Relaxed structures: amorphous C74H26 at 2.341 g/cm³

A learned potential made each cell by melting and quenching, and DFT then relaxed it at 0 K.

A cell of the glass, at a fixed density (C91H32), relaxed in r2SCAN+rVV10:
123
Lattice="9.2761 0 0 0 9.2761 0 0 0 9.2761" pbc="T T T"
C 1.234 3.756 0
C 4.848 5.616 0.049
C 7.853 0.663 0.137
C 7.197 5.503 0.07
C 8.79 1.751 0.174
C 1.438 6.591 0.154
C 3.512 3.746 0.442
C 0.92 1.25 0.489
C 4.788 4.267 0.454
C 3.901 6.482 0.506
C 3.199 2.451 0.613
H 2.551 8.733 0.692
C 0.23 5.982 0.782
C 2.542 5.955 0.805
C 7.117 4.308 0.901
H 7.976 9.156 0.881
C 5.835 3.64 1.067
H 6.484 7.989 1.127
C 0.378 4.412 1.218
C 4.326 7.669 1.157
C 3.46 8.695 1.261
C 4.138 1.768 1.405
C 8.294 3.814 1.374
C 8.323 2.399 1.601
H 7.337 2.014 1.757
C 5.687 7.734 1.837
C 3.979 0.53 1.929
C 0.979 1.011 1.968
C 5.241 2.573 2.045
C 0.149 6.945 1.968
H 0.724 9.246 2.099
C 2.242 6.167 2.306
H 1.982 1.135 2.351
H 5.981 1.88 2.434
C 1.064 4.154 2.539
C 6.04 6.43 2.504
H 4.042 5.689 2.587
C 9.265 1.909 2.656
C 1.352 7.201 2.672
C 8.292 7.234 2.66
H 8.472 0.002 2.911
C 5.069 5.526 2.857
H 3.564 3.499 3.034
C 7.312 6.233 2.985
C 5.705 8.657 3.046
C 1.934 5.003 3.116
C 4.642 0.229 3.168
H 8.694 1.397 3.427
C 0.559 3.065 3.397
C 4.565 3.222 3.352
C 5.396 4.393 3.537
C 8.207 8.437 3.518
H 1.796 8.984 3.692
H 2.271 1.918 3.892
H 8.987 3.465 3.948
C 7.573 5.259 4.008
C 1.404 8.004 3.982
C 6.774 8.563 3.993
C 6.604 4.251 4.194
C 4.19 0.935 4.354
C 1.538 2.541 4.4
H 5.201 6.701 4.447
C 2.303 4.902 4.487
C 4.49 2.391 4.626
C 9.232 8.212 4.643
H 0.234 5.839 4.77
C 2.484 7.411 4.845
C 8.618 5.273 4.931
H 0.97 1.887 5.058
H 9.012 7.25 5.068
C 6.756 3.236 5.181
C 2.24 3.591 5.213
C 2.654 6.011 5.173
C 6.51 8.139 5.283
C 3.873 0.206 5.442
C 5.754 2.294 5.395
C 5.554 7.003 5.417
H 8.474 0.821 5.541
C 3.465 8.108 5.474
H 5.13 4.686 5.696
C 3.572 3.162 5.801
H 6.148 6.187 5.833
C 8.714 9.088 5.897
H 1.912 0.704 5.997
H 1.633 3.773 6.099
C 8.612 4.464 6.082
C 7.706 3.388 6.191
C 4.286 4.494 6.334
C 4.342 7.199 6.265
C 7.439 8.357 6.278
C 3.519 5.848 6.367
C 5.658 1.51 6.535
C 4.269 0.865 6.72
C 1.485 0.77 6.995
C 3.447 2.163 7.038
C 0.382 9.095 7.049
C 0.263 4.636 7.115
H 0.954 5.468 7.073
C 7.691 2.52 7.31
H 4.716 4.289 7.312
H 2.92 5.987 7.266
C 6.66 1.553 7.496
C 7.276 7.616 7.476
C 4.797 7.853 7.508
C 2.142 1.739 7.702
H 4.028 2.633 7.823
C 4.395 9.118 7.792
C 0.332 8.005 7.885
C 6.034 7.201 8.008
C 0.299 3.736 8.152
C 8.424 7.231 8.171
H 2.46 7.97 8.233
C 8.678 2.669 8.274
H 2.673 4.92 8.253
C 1.501 7.566 8.535
C 6.784 0.69 8.63
H 4.553 0.29 8.755
C 6.054 6.105 8.832
H 6.094 9.187 8.805
C 8.365 6.217 9.148
C 1.891 2.215 9.2
H 1.048 0.298 9.268
C 2.46 4.605 9.271

A cell of the glass, at a fixed density (C91H32), relaxed in r2SCAN+rVV10:
123
Lattice="9.2761 0 0 0 9.2761 0 0 0 9.2761" pbc="T T T"
C 5.054 7.416 0.029
H 2.466 2.424 0.514
H 7.487 1.851 0.563
C 1.862 0.384 0.714
C 1.528 7.248 0.909
C 0.496 2.308 1.142
C 5.087 3.064 1.121
C 7.626 4.328 1.052
C 5.445 0.677 1.202
C 1.913 1.806 1.204
C 5.824 7.531 1.204
C 3.915 5.144 1.317
C 6.439 5.134 1.343
H 7.516 3.3 1.351
C 2.142 8.477 1.35
H 0.456 3.297 1.589
H 8.467 4.735 1.62
C 6.649 6.462 1.585
H 9.098 1.657 1.712
C 5.146 4.433 1.731
H 8.425 7.603 1.747
C 5.646 1.946 1.784
C 1.667 6.049 1.821
C 5.981 8.821 1.812
C 2.811 5.231 2.094
H 3.568 2.358 2.318
C 7.857 6.905 2.364
C 2.545 2.057 2.508
H 0.274 8.678 2.549
H 4.014 7.101 2.798
C 2.457 8.64 2.781
C 0.776 5.801 2.891
C 6.391 2.072 2.981
C 8.719 5.955 3.045
C 6.758 8.968 2.973
C 1.916 3.136 3.303
C 5.303 4.339 3.254
C 1.002 8.555 3.34
C 2.576 0.864 3.364
H 7.408 3.905 3.439
C 2.608 4.419 3.409
C 3.473 7.8 3.408
C 7.073 0.944 3.508
C 7.186 7.664 3.527
C 6.445 3.417 3.629
H 4.63 0.843 3.93
H 8.274 5.548 3.938
H 0.747 7.71 3.949
C 1.237 0.537 4.056
C 0.235 1.573 4.071
C 0.838 2.856 4.133
C 1.658 5.386 4.087
C 5.403 5.675 4.055
C 5.988 6.938 4.117
C 4.004 3.974 4.151
H 2.251 6.274 4.254
H 7.904 7.842 4.336
C 3.679 1.131 4.378
C 8.156 1.368 4.459
H 6.39 3.325 4.711
C 3.844 8.072 4.667
C 3.847 2.598 4.926
C 4.455 5.115 4.983
C 0.269 3.752 5.068
C 5.208 7.735 5.126
C 0.749 5.039 5.199
C 3.253 0.008 5.365
C 1.724 0.231 5.517
C 7.859 2.109 5.617
H 2.046 6.966 5.604
C 8.587 3.231 5.897
H 7.454 5.268 5.916
C 0.143 6.108 5.926
C 1.05 7.202 5.939
H 1.632 1.187 6.012
H 5.819 2.058 6.173
C 7.996 6.152 6.233
C 0.843 8.504 6.156
C 3.918 2.725 6.27
C 5.397 8.803 6.339
C 4.246 5.242 6.359
C 5.645 7.278 6.495
C 6.65 0.179 6.626
C 6.757 1.668 6.573
C 7.184 7.205 6.615
C 3.953 0.123 6.662
H 8.347 3.821 6.738
C 7.64 8.537 6.83
C 3.696 4.018 6.988
H 9.039 0.721 7.078
C 4.868 6.215 7.129
C 9.033 8.907 7.092
C 3.665 1.578 7.243
H 6.38 4.244 7.257
H 3.346 7.433 7.293
C 2.227 2.175 7.671
C 3.467 8.431 7.701
C 2.394 3.641 7.794
C 7.072 2.353 7.87
H 1.216 5.466 7.911
C 6.968 3.681 7.975
H 2.495 8.737 8.04
C 1.179 4.409 8.112
C 1.126 1.625 8.19
C 0.393 8.53 8.427
C 3.742 3.982 8.489
C 4.357 1.665 8.568
C 0.06 3.827 8.574
H 7.924 5.48 8.556
C 4.935 6.125 8.586
C 1.167 0.32 8.802
H 8.005 0.639 8.783
C 7.969 4.43 8.837
C 4.415 8.507 8.81
C 7.943 1.717 8.868
C 0.063 2.385 8.936
H 5.842 5.542 8.867
H 2.869 5.893 8.91
H 9.253 6.474 8.926
C 3.782 5.344 9.136
C 0.576 7.339 9.149
C 4.445 2.908 9.185
C 4.732 0.531 9.273

A cell of the glass, at a fixed density (C91H32), relaxed in r2SCAN+rVV10:
123
Lattice="9.2761 0 0 0 9.2761 0 0 0 9.2761" pbc="T T T"
C 9.063 2.017 0.314
C 5.814 0.523 0.381
C 8.537 7.165 0.442
C 7.893 5.776 0.483
C 1.866 3.734 0.611
C 2.104 6.464 0.676
C 5.504 3.156 0.753
C 6.522 8.43 0.753
H 1.898 1.129 0.896
C 4.042 3.181 0.887
C 8.84 4.659 0.873
C 5.648 7.133 0.908
C 6.195 1.802 0.97
H 1.562 8.451 1.014
H 8.621 0.296 1.267
H 2.013 5.575 1.264
C 6.566 5.833 1.279
C 2.182 7.685 1.494
C 8.597 1.32 1.569
C 5.898 4.54 1.641
C 7.295 1.962 1.699
C 8.558 7.741 1.812
C 3.5 8.3 1.794
C 2.25 0.988 1.902
C 2.044 3.465 1.942
H 4.906 4.807 1.991
C 7.312 8.297 1.973
C 3.418 3.063 2.125
C 4.699 7.511 2.075
C 3.486 0.329 2.178
H 7.381 2.925 2.172
C 9.119 4.593 2.289
C 0.074 1.563 2.806
C 6.776 5.296 2.804
C 1.499 7.356 2.823
C 1.12 4.045 2.912
C 0.09 7.614 2.929
C 1.433 1.198 2.963
C 4.29 1.004 3.192
C 8.224 5.02 3.213
C 5.317 8.184 3.249
C 6.73 8.255 3.17
C 4.137 2.512 3.305
H 5.146 2.939 3.349
H 1.697 4.897 3.29
C 4.744 6.772 3.392
C 8.798 2.383 3.727
C 5.841 5.845 3.854
C 2.175 6.949 3.939
C 4.952 0.13 4.005
H 6.982 1.435 4.09
H 3.656 2.778 4.245
C 0.412 3.429 4.17
C 3.56 6.856 4.235
C 8.774 7.853 4.198
C 1.975 0.942 4.272
C 7.411 8.043 4.318
H 2.542 0.03 4.389
H 6.919 3.17 4.352
C 7.555 2.276 4.453
C 9.07 4.797 4.492
H 2.697 4.35 5.106
C 0.793 5.368 5.238
C 5.964 5.863 5.209
C 5.666 0.237 5.266
C 1.407 6.757 5.273
H 0.96 8.84 5.254
C 1.789 1.701 5.365
C 1.062 2.982 5.405
C 0.37 7.911 5.369
C 6.529 8.254 5.506
H 5.028 3.356 5.605
C 3.803 7.044 5.599
C 1.802 4.293 5.746
C 7.952 2.09 5.926
H 6.934 4.057 5.951
C 5.306 7.018 5.999
C 5.74 1.299 6.11
C 4.872 2.493 6.246
C 6.769 5.094 6.202
H 3.589 0.204 6.262
C 2.535 6.929 6.27
H 7.752 5.546 6.358
C 9.264 2.646 6.467
C 7.475 8.128 6.621
C 8.856 8.058 6.577
C 1.809 1.15 6.693
C 7.035 1.57 6.754
H 9.013 3.558 6.998
C 2.993 0.386 7.16
C 2.18 4.367 7.169
C 0.731 1.652 7.349
C 4.067 2.569 7.313
H 4.92 4.884 7.277
C 5.929 5.269 7.442
H 0.374 5.471 7.438
H 0.118 7.948 7.507
C 5.725 6.785 7.579
C 2.333 7.234 7.622
H 7.175 1.512 7.831
C 3.173 3.648 7.796
C 6.924 7.632 7.772
C 3.056 8.401 7.942
C 3.815 1.298 8.089
C 1.207 5.118 8.064
H 6.308 4.784 8.324
H 8.001 3.556 8.488
C 1.883 6.344 8.609
C 4.204 8.342 8.637
C 4.81 0.36 8.75
C 0.367 1.246 8.653
H 7.671 5.596 8.712
H 8.092 9.005 8.735
H 0.678 0.24 8.927
H 3.112 1.549 8.882
H 4.12 6.219 8.938
C 4.846 7.025 8.865
H 5.756 3.399 8.995
C 7.563 8.09 8.989
C 3.099 3.62 9.223
C 0.705 4.286 9.205
H 0.195 7.117 9.19
C 8.762 3.421 9.254

A cell of the glass, at a fixed density (C91H32), relaxed in r2SCAN+rVV10:
123
Lattice="9.2761 0 0 0 9.2761 0 0 0 9.2761" pbc="T T T"
C 1.092 8.119 0.028
C 4.287 3.713 0.112
H 5.212 7.677 0.076
H 8.207 7.411 0.191
C 1.4 6.692 0.276
C 6.712 3.785 0.669
H 1.844 4.456 0.662
C 7.283 7.611 0.731
C 1.014 3.763 0.806
C 9.038 4.699 0.847
C 7.258 9.097 0.812
C 1.193 1.042 0.878
C 4.707 0.653 1.049
C 7.523 2.474 0.979
H 4.216 8.953 0.973
C 3.572 5.749 1.116
C 2.669 6.814 1.128
C 1.083 8.975 1.077
C 5.286 3.547 1.196
H 8.16 0.089 1.374
H 5.29 2.499 1.393
C 0.419 6.002 1.41
C 7.868 3.96 1.561
C 6.1 0.406 1.683
H 4.116 1.192 1.804
C 6.934 1.629 2.049
C 1.464 1.745 2.066
C 1.354 3.103 2.1
H 1.149 5.62 2.109
C 7.627 7.307 2.157
C 2.68 7.696 2.203
C 4.134 5.365 2.327
C 8.95 6.955 2.319
C 1.504 8.594 2.437
C 4.895 4.11 2.528
H 9.105 2.427 2.861
H 7.681 5.422 2.93
C 5.939 8.823 2.949
H 4.197 3.378 2.975
C 7.498 4.364 2.997
C 1.62 0.695 3.156
H 2.282 4.653 3.214
C 0.387 7.838 3.177
C 6.87 7.86 3.247
C 7.244 1.811 3.348
C 3.517 7.45 3.28
C 1.535 3.88 3.387
C 3.955 6.16 3.432
H 5.952 6.261 3.362
C 6.057 4.257 3.544
H 2.585 0.834 3.641
C 8.522 2.44 3.754
H 2.038 3.143 4.03
C 4.945 9.175 3.976
H 2.094 6.433 4.053
C 0.559 0.584 4.202
C 8.347 3.819 4.166
C 5.902 5.577 4.204
C 6.202 1.903 4.316
C 0.411 4.484 4.262
C 3.857 8.438 4.296
C 9.199 8.63 4.258
C 5.131 1.153 4.593
C 4.516 5.748 4.724
C 7.244 7.412 4.681
C 9.09 1.566 4.787
C 6.014 3.297 4.78
C 1.664 6.499 5.021
C 6.95 6.094 5.079
H 2.839 4.528 5.159
C 0.645 5.491 5.172
C 8.146 8.388 5.201
C 4.077 1.87 5.308
C 4.561 3.234 5.366
H 4.512 6.612 5.365
C 7.394 3.75 5.459
C 3.854 4.582 5.521
C 3.161 8.678 5.615
H 1.84 3.325 5.657
C 2.994 1.001 5.787
C 8.286 1.357 5.936
C 7.602 5.186 5.89
C 2.041 7.523 5.89
C 7.948 0.046 6.305
C 8.99 5.588 6.356
C 7.918 2.724 6.49
C 1.65 2.858 6.594
H 8.901 6.646 6.62
H 5.062 8.941 6.574
C 2.018 1.478 6.674
H 8.9 3.116 6.696
C 4.167 8.347 6.723
H 4.435 7.296 6.772
H 6.606 7.078 6.908
C 3.842 4.954 6.971
C 1.623 7.417 7.223
H 4.814 4.683 7.367
H 3.944 2.626 7.543
H 6.144 2.563 7.612
C 1.057 3.604 7.615
C 0.397 4.994 7.638
C 7.3 8.956 7.584
C 6.688 7.744 7.747
H 3.713 8.556 7.685
C 1.475 0.717 7.767
C 7.201 2.798 7.803
H 6.479 4.802 7.996
C 2.998 5.333 7.983
C 1.388 8.566 8.006
C 1.604 6.079 8.067
H 4.581 0.58 8.177
C 7.185 4.151 8.505
C 4.229 2.538 8.577
C 8.524 4.965 8.7
H 8.172 5.991 8.684
C 7.417 0.515 8.776
C 1.085 2.955 8.844
C 1.22 1.569 8.87
C 7.607 1.852 8.889
C 4.559 1.289 8.981
H 5.965 6.156 9.003
C 6.162 7.223 9.054
C 3.631 4.912 9.237

A cell of the glass, at a fixed density (C91H32), relaxed in r2SCAN+rVV10:
123
Lattice="9.2761 0 0 0 9.2761 0 0 0 9.2761" pbc="T T T"
C 8.692 3.028 0.112
C 2.332 7.114 0.114
C 4.304 2.218 0.238
H 2.369 3.134 0.181
C 0.842 7.014 0.207
C 7.675 1.978 0.3
C 2.767 2.152 0.4
H 1.538 4.696 0.428
C 4.728 6.184 0.45
C 4.773 3.627 0.616
H 3.816 8.617 0.833
H 4.717 1.581 1.031
H 5.775 3.559 1.03
C 7.102 6.119 0.98
H 0.399 0.105 1.085
C 3.342 6.477 1.119
C 3.044 7.95 1.172
C 9.158 3.669 1.299
C 6.155 8.738 1.256
H 4.122 3.876 1.444
C 1.055 4.457 1.358
C 5.816 5.969 1.436
H 2.558 1.985 1.465
C 0.169 6.99 1.47
C 7.228 1.695 1.665
C 8.103 6.769 1.774
H 5.861 7.881 1.82
C 6.848 0.348 2.036
C 0.892 9.217 2.029
C 2.184 8.489 2.199
C 3.011 5.586 2.298
C 8.438 3.561 2.533
C 1.7 4.87 2.506
C 0.917 7.768 2.481
H 4.522 2.468 2.718
C 7.288 2.698 2.653
H 0.32 1.834 2.812
C 5.529 5.644 2.836
C 4.09 5.246 3.034
H 3.919 0.062 3.091
H 6.103 4.759 3.075
C 7.608 7.301 3.1
C 0.672 0.869 3.156
C 7.426 8.97 3.344
C 2.893 9.122 3.403
C 6.185 6.82 3.495
H 5.126 1.131 3.605
C 2.069 1.031 3.744
C 4.95 2.209 3.692
C 8.999 4.065 3.712
H 3.924 4.406 3.702
C 6.344 2.851 3.779
C 1.088 4.51 3.796
C 0.76 7.357 3.886
C 8.769 0.259 4.019
C 8.642 6.933 4.162
C 5.563 7.722 4.286
C 2.037 7.064 4.494
C 6.397 8.855 4.477
C 2.533 2.019 4.625
C 2.993 8.143 4.615
C 3.897 2.491 4.743
C 6.647 3.728 4.778
C 9.19 8.27 4.752
C 8.059 4.347 4.852
H 4.479 5.39 4.905
C 1.806 4.676 5.041
C 8.594 1.2 5.134
C 8.289 5.88 5.14
C 4.359 7.547 5.103
C 2.461 5.957 5.286
C 3.962 6.11 5.512
C 6.408 0.271 5.647
C 1.55 2.481 5.59
H 7.406 6.314 5.561
C 0.289 1.982 5.83
H 8.452 3.92 5.779
H 9.076 5.872 5.887
C 7.513 1.046 5.955
C 5.782 3.796 6.037
H 2.616 0.502 6.088
C 4.402 2.935 6.091
C 2.886 8.726 6.128
C 9.095 8.23 6.204
C 1.849 3.772 6.282
H 6.44 5.856 6.289
H 2.027 6.218 6.286
H 8.055 8.216 6.507
C 4.359 8.369 6.46
C 5.36 0.27 6.684
H 6.425 3.21 6.702
C 5.79 5.189 6.803
C 4.716 1.669 6.94
C 4.427 5.876 6.902
C 3.306 3.63 6.961
C 8.977 2.251 7.124
H 7.95 6.425 7.053
C 2.084 7.998 7.119
C 0.67 7.869 7.185
C 7.811 1.534 7.254
C 0.95 4.137 7.488
C 4.308 7.299 7.591
H 3.029 2.902 7.702
H 2.172 1.366 7.761
C 3.741 4.853 7.764
H 1.118 5.109 7.92
C 0.069 3.22 8.06
C 8.118 6.542 8.092
C 2.859 7.407 8.053
C 6.201 4.938 8.233
H 2.83 5.218 8.22
C 5.835 0.457 8.253
C 4.808 1.582 8.28
H 6.715 3.976 8.32
C 0.093 7.185 8.336
C 7.151 1.268 8.441
C 2.059 1.146 8.818
C 5.094 7.407 8.828
C 4.799 4.803 8.911
C 7.187 5.928 8.853
H 2.456 0.161 8.974
H 0.991 1.128 9.01
C 5.697 8.591 9.198

A cell of the glass, at a fixed density (C91H32), relaxed in r2SCAN+rVV10:
123
Lattice="9.2761 0 0 0 9.2761 0 0 0 9.2761" pbc="T T T"
C 1.292 1.108 0.088
H 3.368 0.151 0.387
C 4.746 6.444 0.441
C 8.696 4.197 0.502
C 1.631 5.453 0.547
C 6.563 2.991 0.551
H 2.382 4.609 0.589
C 3.456 7.283 0.659
C 4.114 2.418 0.853
C 6.026 7.103 0.927
H 8.941 7.554 0.934
H 4.644 5.5 0.969
H 6.749 6.282 1.036
C 3.825 8.682 1.008
C 0.113 8.519 1.086
C 7.746 3.395 1.196
C 0.458 4.815 1.213
C 5.924 0.779 1.338
C 5.513 2.269 1.332
C 1.751 1.547 1.351
C 2.468 6.421 1.378
H 7.981 0.6 1.527
C 3.048 2.053 1.717
C 4.945 8.948 1.666
C 7.16 0.623 2.224
C 5.779 7.817 2.224
H 8.249 6.898 2.264
C 0.416 9.008 2.34
H 5.579 2.638 2.354
H 4.591 5.259 2.351
C 1.197 0.871 2.462
C 8.043 2.981 2.498
C 0.595 4.585 2.582
C 2.721 5.956 2.627
H 6.712 5.377 2.682
C 6.959 8.54 2.911
C 7.49 1.803 3.077
C 4.141 5.878 3.149
H 5.28 1.245 3.246
C 3.181 1.816 3.249
C 9.032 3.636 3.234
C 1.774 5.041 3.227
C 8.106 7.477 3.177
H 3.599 8.515 3.335
C 5.32 6.885 3.353
C 0.04 8.259 3.455
C 1.95 1.019 3.615
H 3.139 2.806 3.698
H 5.919 3.691 3.736
C 6.432 5.791 3.655
C 4.422 1.127 3.861
H 8.472 5.67 4.155
C 7.683 6.425 4.193
C 4.12 8.948 4.181
C 4.337 4.951 4.257
C 6.482 8.783 4.289
C 7.504 1.667 4.406
C 5.747 4.562 4.387
C 2.017 4.535 4.481
C 5.288 7.949 4.486
C 1.835 0.055 4.599
C 9.208 3.335 4.607
C 0.791 8.353 4.591
H 2.817 6.954 4.7
H 4.703 1.65 4.776
C 6.965 0.52 5.032
C 3.348 4.442 4.979
H 0.764 6.28 5.023
C 0.988 3.919 5.226
C 3.106 8.947 5.268
C 8.173 2.585 5.388
C 7.595 6.84 5.613
C 0.684 7.196 5.605
C 2.954 7.524 5.623
C 6.006 4.129 5.836
C 5.278 7.295 5.785
H 9.268 0.82 6.014
H 8.007 4.63 5.962
C 3.599 3.627 6.122
H 3.557 1.533 6.167
C 7.421 3.741 6.2
H 5.88 5.085 6.34
C 6.412 6.806 6.335
C 4.086 7.066 6.342
C 8.701 7.178 6.323
C 8.517 1.489 6.426
C 3.468 0.499 6.46
C 7.151 0.756 6.476
C 1.837 7.294 6.527
C 4.905 3.396 6.56
C 1.253 3.979 6.63
H 4.431 0.203 6.895
H 6.385 1.42 6.87
C 2.515 3.482 6.964
H 7.133 9.125 7.049
C 2.35 0.375 7.399
H 8.869 1.858 7.39
C 1.557 8.511 7.355
C 2.383 6.218 7.495
C 3.795 6.337 7.452
C 8.557 7.696 7.614
C 7.54 3.623 7.702
C 0.564 4.654 7.717
C 6.427 6.323 7.741
H 6.974 5.397 7.782
C 5.123 2.944 7.885
C 0.352 8.491 8.05
C 2.022 1.435 8.233
C 2.649 2.796 8.249
C 4.976 5.976 8.293
C 7.298 7.439 8.281
C 8.65 4.156 8.357
H 4.997 4.897 8.371
C 1.46 5.528 8.356
H 5.644 0.462 8.526
C 6.434 3.148 8.465
C 4.018 2.683 8.758
H 7.318 0.825 8.945
H 2.046 3.302 9.001
H 2.991 7.466 8.976
C 6.43 0.281 9.273
C 6.656 8.093 9.264
C 0.466 9.228 9.265
